Relaxed point defects in LiAlO2 (Fd-3m)

Each is one defect in a periodic cell, named by the atoms that it adds and removes. Nearby atoms may have rearranged, and its site needn't be the most stable one. Unless it was free, the lattice is the bulk crystal's, which may come from another functional.

One O vacancy (Al32Li32O63), relaxed in r2SCAN:
127
Lattice="7.9659 0 -7.9659 -7.9659 -7.9659 0 0 7.9659 -7.9659" pbc="T T T"
Li 0.013 0.013 -15.919
Li 3.983 3.983 -15.929
O -0.081 -0.081 -13.86
Al 3.954 1.998 -13.934
O 3.911 3.911 -13.853
Al 1.998 3.954 -13.934
O 6.056 6.056 -13.859
O -0.082 -1.91 -12.033
O -1.91 -0.082 -12.033
Al 0.002 0.002 -11.953
Al 1.998 1.998 -11.978
O 3.911 2.079 -12.021
O 2.079 3.911 -12.021
Al -1.99 -1.99 -11.948
Li 3.983 0.003 -11.948
O 1.909 0.075 -11.873
O 0.075 1.909 -11.873
Li 0.003 3.983 -11.948
Al 3.988 3.988 -11.944
Li 7.964 3.983 -11.949
O 5.896 4.067 -11.865
O 4.067 5.896 -11.865
Li 3.983 7.964 -11.949
Al -1.99 -3.982 -9.956
O -2.072 -2.072 -10.038
Al -3.982 -1.99 -9.956
Li 0 -1.99 -9.956
Li -1.99 0 -9.956
Al 1.991 0.002 -9.961
O 0.082 0.082 -10.042
O 1.908 1.908 -10.05
Al 0.002 1.991 -9.961
Li 3.977 1.993 -9.956
Li 1.993 3.977 -9.956
O 4.067 4.067 -10.036
O -0.082 -4.067 -9.876
O 2.072 -1.911 -9.877
O -4.067 -0.082 -9.876
O 3.9 -0.083 -9.876
O -1.911 2.072 -9.877
O 6.056 2.073 -9.876
O -0.083 3.9 -9.876
O 2.073 6.056 -9.876
O -0.081 -5.895 -8.047
O -1.91 -4.067 -8.048
Al 0.002 -3.987 -7.964
Li -1.99 -1.99 -7.966
Al 1.991 -1.995 -7.964
O -4.067 -1.91 -8.048
O 3.9 -1.91 -8.049
O -5.895 -0.081 -8.047
O 2.072 -0.083 -8.049
Al -3.987 0.002 -7.964
Li 0 0 -7.966
Al 3.982 -0.002 -7.967
Al -1.995 1.991 -7.964
Li 1.99 1.99 -7.967
Al 5.973 1.99 -7.969
O -0.083 2.072 -8.049
O -1.91 3.9 -8.049
Al -0.002 3.982 -7.967
Li 3.983 3.983 -7.968
Al 1.99 5.973 -7.969
O 1.909 -3.907 -7.891
O 0.082 -2.076 -7.884
O -2.076 0.082 -7.884
O 5.891 0.082 -7.884
O -3.907 1.909 -7.891
O 4.063 1.909 -7.885
O 1.909 4.063 -7.885
O 0.082 5.891 -7.884
O -2.076 -6.057 -6.057
O 0.075 -3.907 -6.057
O -6.057 -2.076 -6.057
O 1.908 -2.084 -6.058
O -3.907 0.075 -6.057
O 4.063 0.081 -6.057
O -2.084 1.908 -6.058
O 0.081 4.063 -6.057
Li -0.05 -5.951 -5.951
Li -1.999 -3.978 -5.978
Li -3.978 -1.999 -5.978
Al 0.002 -1.995 -5.975
Li 3.977 -1.99 -5.973
Li -5.951 -0.05 -5.951
Al -1.995 0.002 -5.975
Li 1.99 -0.001 -5.976
Al 5.973 -0.003 -5.976
Li -0.001 1.99 -5.976
Al 3.982 1.99 -5.976
Li -1.99 3.977 -5.973
Al 1.99 3.982 -5.976
Al -0.003 5.973 -5.976
O -4.066 -4.066 -5.894
O -1.911 -1.911 -5.894
O -0.083 -0.083 -5.894
O 2.073 2.073 -5.893
O -4.066 -5.894 -4.066
O -5.894 -4.066 -4.066
O -0.083 -1.91 -4.066
O -1.91 -0.083 -4.066
Li -1.999 -5.978 -3.978
Al -3.983 -3.983 -3.983
Li -5.978 -1.999 -3.978
Al -1.992 -1.992 -3.984
Li 1.993 -1.99 -3.989
Al -0.002 -0.002 -3.984
Li -1.99 1.993 -3.989
Al 1.99 1.99 -3.984
O -2.075 -3.902 -3.902
O -3.902 -2.075 -3.902
O 1.909 0.081 -3.903
O 0.081 1.909 -3.903
O -6.057 -6.057 -2.076
O -3.902 -3.902 -2.075
O -2.074 -2.074 -2.074
O 0.082 0.082 -2.075
Li -3.978 -5.978 -1.999
Li -5.978 -3.978 -1.999
Al -1.992 -3.984 -1.992
Al -3.984 -1.992 -1.992
Li -0.001 -1.991 -1.991
Li -1.991 -0.001 -1.991
Al 1.99 -0.003 -1.993
Al -0.003 1.99 -1.993
Li -5.951 -5.951 -0.05
Li -1.991 -1.991 -0.001
